Relaxed surfaces of NiSn4 (P3121)

Miller indices refer to the conventional cell with roughly a = 6.7 Å, c = 8.6 Å. A slab's termination, or an adsorbate's site, needn't be the most stable one. Unless it was free, the lattice is the bulk crystal's, which may come from another functional.

A (10-11) slab (9 Ni and 36 Sn atoms), relaxed in r2SCAN with the first 15 atoms held:
45
Lattice="6.7631 0 0 3.3816 10.4757 0 0 0 27.6874" pbc="T T F"
Sn 3.086 4.212 11.996
Sn 4.629 7.534 12.248
Sn 7.605 6.497 12.335
Sn 6.727 9.677 12.797
Ni 2.354 1.731 13.087
Ni 5.437 5.126 13.23
Ni 9.117 8.522 13.372
Sn 6.727 0.576 13.663
Sn 7.605 3.756 14.125
Sn 4.629 2.719 14.211
Sn 3.086 6.04 14.464
Sn 2.576 0.787 15.624
Sn 5.958 6.191 15.691
Sn 3.973 8.727 15.658
Sn 7.651 8.727 15.658
Sn 6.63 7.317 7.224
Sn 4.202 9.751 7.572
Sn 4.703 0.545 7.723
Sn 6.967 2.718 7.939
Ni 5.787 5.015 8.539
Sn 3.481 3.751 8.577
Ni 8.784 8.496 8.627
Ni 2.358 1.281 8.715
Sn 4.229 7.023 9.216
Sn 8.114 5.906 9.375
Sn 6.439 9.258 9.631
Sn 0.871 1.558 10.822
Sn 4.015 1.554 10.822
Sn 5.938 4.033 10.868
Sn 9.34 9.527 10.888
Sn 6.436 0.955 16.889
Sn 7.991 4.246 17.155
Sn 4.207 3.198 17.32
Sn 3.301 6.413 17.72
Ni 9.145 8.921 17.798
Ni 2.027 1.803 17.983
Ni 5.719 5.234 18.113
Sn 6.806 7.728 18.525
Sn 4.69 9.8 18.992
Sn 4.306 0.488 19.148
Sn 6.59 2.822 19.489
Sn 4.063 5.36 20.367
Sn 9.304 8.125 20.405
Sn 2.66 2.682 20.479
Sn 6.967 5.574 20.641

A (10-11) slab (18 Ni and 72 Sn atoms), relaxed in r2SCAN with the first 36 atoms held:
90
Lattice="11.0079 0 0 -4.1552 12.8722 0 0 0 28.8481" pbc="T T F"
Sn 2.879 4.793 11.996
Sn 0.802 11.229 11.996
Sn 6.514 4.346 12.248
Sn 4.437 10.782 12.248
Sn 6.441 1.195 12.335
Sn 4.364 7.631 12.335
Sn 9.198 3.007 12.797
Sn 7.121 9.443 12.797
Ni 0.292 4.728 13.087
Ni -1.785 11.164 13.087
Ni 4.471 2.837 13.23
Ni 2.394 9.273 13.23
Ni 8.833 0.378 13.372
Ni 6.756 6.814 13.372
Sn 0.537 0.211 13.663
Sn -1.541 6.647 13.663
Sn 3.833 0.353 14.125
Sn 1.755 6.789 14.125
Sn 1.931 2.866 14.211
Sn -0.146 9.303 14.211
Sn 4.619 5.355 14.464
Sn 2.541 11.791 14.464
Sn -0.537 4.226 15.624
Sn -2.615 10.662 15.624
Sn 8.578 1.836 15.658
Sn 5.644 2.668 15.691
Sn 7.448 5.336 15.658
Sn 6.5 8.272 15.658
Sn 3.567 9.105 15.691
Sn 5.37 11.772 15.658
Sn 0.802 0.569 16.852
Sn -1.276 7.005 16.852
Sn 4.437 0.122 17.104
Sn 2.359 6.558 17.104
Sn 2.286 3.407 17.191
Sn 0.209 9.843 17.191
Sn 4.912 8.846 7.198
Sn -2.26 8.821 7.425
Sn 6.493 11.849 7.557
Sn -0.067 2.118 7.706
Sn 8.747 5.849 7.89
Sn 0.661 7.163 7.908
Sn 2.665 0.656 7.993
Ni 4.333 2.519 8.646
Sn 2.562 4.363 8.611
Ni 6.623 7.159 8.649
Ni 2.463 8.948 8.561
Ni 8.868 0.57 8.684
Ni -0.079 4.637 8.714
Sn 0.579 10.82 8.73
Ni -2.153 11.067 8.746
Sn 6.245 0.879 9.164
Sn 5.958 4.501 9.164
Sn 3.869 11.035 9.217
Sn 8.676 3.059 9.414
Sn 4.03 6.981 9.359
Sn 6.684 9.596 9.627
Sn 0.565 3.136 10.803
Sn -0.314 6.116 10.837
Sn -1.438 9.519 10.797
Sn 9.883 0.499 10.948
Sn 3.573 1.994 10.929
Sn 7.737 6.903 10.917
Sn 1.545 8.452 10.861
Sn -2.387 12.506 10.87
Sn 5.057 5.266 17.743
Sn 2.983 11.719 17.72
Ni 7.145 6.938 17.822
Ni 9.258 0.474 17.858
Ni 0.287 5.055 17.95
Ni -1.78 11.467 17.974
Ni 4.645 2.607 18.102
Ni 2.57 9.026 18.113
Sn 7.363 2.394 18.504
Sn 5.259 8.791 18.503
Sn -0.224 2.525 19.05
Sn 8.731 5.004 19.048
Sn 6.652 11.414 18.984
Sn -2.33 8.906 19.117
Sn 2.677 1.077 19.435
Sn 0.522 7.444 19.417
Sn 4.225 4.238 20.38
Sn 6.47 6.592 20.424
Sn 2.325 10.648 20.372
Sn -0.744 11.188 20.439
Sn 8.555 0.155 20.456
Sn 1.218 4.725 20.512
Sn 5.4 1.558 20.636
Sn 3.293 7.833 20.594
Sn 5.387 10.045 21.423

A (10-12) slab (9 Ni and 36 Sn atoms), relaxed in r2SCAN:
45
Lattice="6.7631 0 0 0 14.5827 0 0 0 24.1923" pbc="T T F"
Sn 3.31 10.202 7.129
Sn 0.276 6.518 7.491
Sn 2.515 0.713 7.703
Ni 2.379 7.857 7.973
Sn 0.895 12.295 8.003
Sn 0.142 3.409 8.309
Sn 4.71 13.442 8.511
Sn 4.018 3.362 8.623
Sn 4.767 8.157 8.776
Ni 5.387 10.886 8.839
Sn 0.748 9.374 9.035
Sn 2.633 5.839 9.481
Sn 0.037 0.624 9.682
Sn 3.052 11.301 9.996
Ni 2.324 13.882 10.003
Sn 6.551 5.485 10.526
Ni 5.736 2.871 10.85
Sn 3.278 1.613 10.856
Sn 5.862 10.952 11.388
Sn 4.306 7.617 11.717
Sn 1.279 8.662 11.976
Ni 2.136 6.035 12.096
Sn 0.808 13.326 12.096
Sn 3.916 13.326 12.096
Sn 1.279 3.408 12.216
Sn 4.306 4.453 12.476
Sn 5.862 1.119 12.805
Ni 5.736 9.199 13.343
Sn 3.278 10.457 13.337
Sn 6.551 6.585 13.666
Sn 3.052 0.77 14.196
Ni 2.324 12.77 14.19
Sn 0.037 11.446 14.51
Sn 2.633 6.231 14.711
Sn 0.748 2.696 15.157
Ni 5.387 1.185 15.353
Sn 4.767 3.913 15.416
Sn 4.018 8.709 15.57
Sn 4.71 13.21 15.681
Sn 0.142 8.661 15.883
Ni 2.379 4.213 16.219
Sn 0.895 14.358 16.189
Sn 2.515 11.357 16.489
Sn 0.276 5.552 16.701
Sn 3.31 1.868 17.063

A (01-12) slab (9 Ni and 36 Sn atoms), relaxed in r2SCAN:
45
Lattice="6.7631 0 0 0 14.5827 0 0 0 24.0751" pbc="T T F"
Sn 0.659 4.958 7.291
Sn 3.587 10.142 7.448
Sn 3.191 6.845 7.618
Sn 5.961 8.166 7.625
Sn 0.951 1.356 7.654
Sn 0.52 12.829 8.242
Sn 4.298 12.816 8.57
Ni 5.613 0.485 8.823
Ni 5.392 5.717 8.797
Ni 5.848 10.572 8.93
Sn 3.02 4.366 9.332
Sn 5.91 3.08 9.442
Sn 1.409 9.411 9.485
Sn 3.239 1.159 9.56
Sn 0.879 6.491 10.003
Sn 4.262 9.447 10.604
Sn 0.09 0.073 10.931
Sn 2.639 12.766 10.998
Sn 4.594 6.471 11.113
Sn 6.638 11.566 11.186
Ni 2.337 5.237 11.942
Sn 0.733 2.981 12.038
Sn 3.817 2.981 12.038
Ni 2.16 10.272 12.038
Ni 2.337 0.724 12.133
Sn 6.638 8.978 12.89
Sn 4.594 14.073 12.962
Sn 0.09 5.888 13.144
Sn 2.639 7.777 13.078
Sn 4.262 11.097 13.471
Sn 0.879 14.053 14.072
Sn 3.239 4.802 14.515
Sn 5.91 2.881 14.633
Sn 1.409 11.132 14.59
Sn 3.02 1.595 14.743
Ni 5.848 9.971 15.146
Ni 5.392 0.244 15.278
Ni 5.613 5.476 15.252
Sn 4.298 7.728 15.506
Sn 0.52 7.715 15.833
Sn 0.951 4.606 16.421
Sn 5.961 12.378 16.45
Sn 3.191 13.699 16.457
Sn 3.587 10.401 16.627
Sn 0.659 1.003 16.784

A (10-11) slab (18 Ni and 72 Sn atoms), relaxed in r2SCAN:
90
Lattice="6.7631 0 0 0 20.9513 0 0 0 28.915" pbc="T T F"
Sn 0.805 1.731 7.413
Sn 3.692 1.717 7.433
Sn 0.13 4.676 7.412
Sn 5.813 19.975 7.384
Sn 3.991 4.824 7.578
Sn 4.258 7.734 8.287
Sn 6.61 14.616 8.383
Sn 4.19 16.878 8.662
Sn 1.189 18.148 8.726
Sn 0.342 7.182 8.942
Sn 0.576 10.43 9.147
Sn 3.329 20.164 9.259
Ni 2.236 1.586 9.739
Ni 5.517 5.178 9.79
Sn 3.574 10.978 9.754
Ni 5.77 12.334 9.797
Ni 1.959 15.781 9.822
Ni 2.343 8.575 9.888
Sn 6.571 0.635 10.041
Ni 5.662 19.067 9.985
Sn 4.477 2.831 10.305
Sn 1.002 3.831 10.318
Sn 4.159 14.283 10.398
Sn 3.099 5.987 10.499
Sn 1.288 13.281 10.652
Sn 6.369 16.56 10.817
Sn 3.918 8.727 12.005
Sn 0.823 8.767 12.043
Sn 2.517 0.759 12.12
Sn 5.877 6.225 12.066
Sn 5.893 11.232 12.102
Sn 2.534 16.747 12.142
Sn 0.542 19.236 12.09
Sn 4.202 19.246 12.18
Sn 3.01 11.421 13.157
Sn 6.382 0.926 13.259
Sn 4.189 3.183 13.424
Sn 1.162 4.209 13.386
Sn 4.555 14.713 13.432
Sn 0.799 13.733 13.59
Sn 3.251 6.357 13.854
Sn 6.661 16.889 13.987
Ni 2.316 8.912 14.281
Ni 5.661 19.422 14.411
Ni 2.031 1.852 14.458
Ni 5.661 5.233 14.504
Ni 5.415 12.327 14.458
Ni 2.316 15.743 14.634
Sn 6.661 7.766 14.928
Sn 3.251 18.298 15.061
Sn 0.799 10.922 15.325
Sn 4.189 0.52 15.491
Sn 4.555 9.942 15.483
Sn 1.162 20.445 15.529
Sn 6.382 2.777 15.656
Sn 3.01 13.234 15.758
Sn 4.202 5.409 16.735
Sn 2.517 2.944 16.795
Sn 0.542 5.419 16.825
Sn 2.534 7.908 16.773
Sn 5.893 13.422 16.813
Sn 5.877 18.43 16.849
Sn 0.823 15.888 16.872
Sn 3.918 15.928 16.91
Sn 6.369 8.095 18.098
Sn 1.288 11.373 18.263
Sn 3.099 18.668 18.416
Sn 4.159 10.372 18.517
Sn 4.477 0.872 18.61
Sn 1.002 20.824 18.598
Sn 6.571 3.069 18.874
Ni 5.662 5.587 18.93
Ni 2.343 16.08 19.027
Ni 1.959 8.873 19.093
Ni 5.77 12.32 19.118
Ni 5.517 19.476 19.125
Ni 2.236 2.117 19.176
Sn 3.574 13.676 19.161
Sn 3.329 4.491 19.656
Sn 0.576 14.225 19.768
Sn 0.342 17.473 19.973
Sn 1.189 6.507 20.189
Sn 4.19 7.776 20.253
Sn 6.61 10.038 20.533
Sn 4.258 16.92 20.628
Sn 3.991 19.831 21.337
Sn 0.805 1.972 21.502
Sn 3.692 1.987 21.482
Sn 5.813 4.68 21.531
Sn 0.13 19.978 21.503
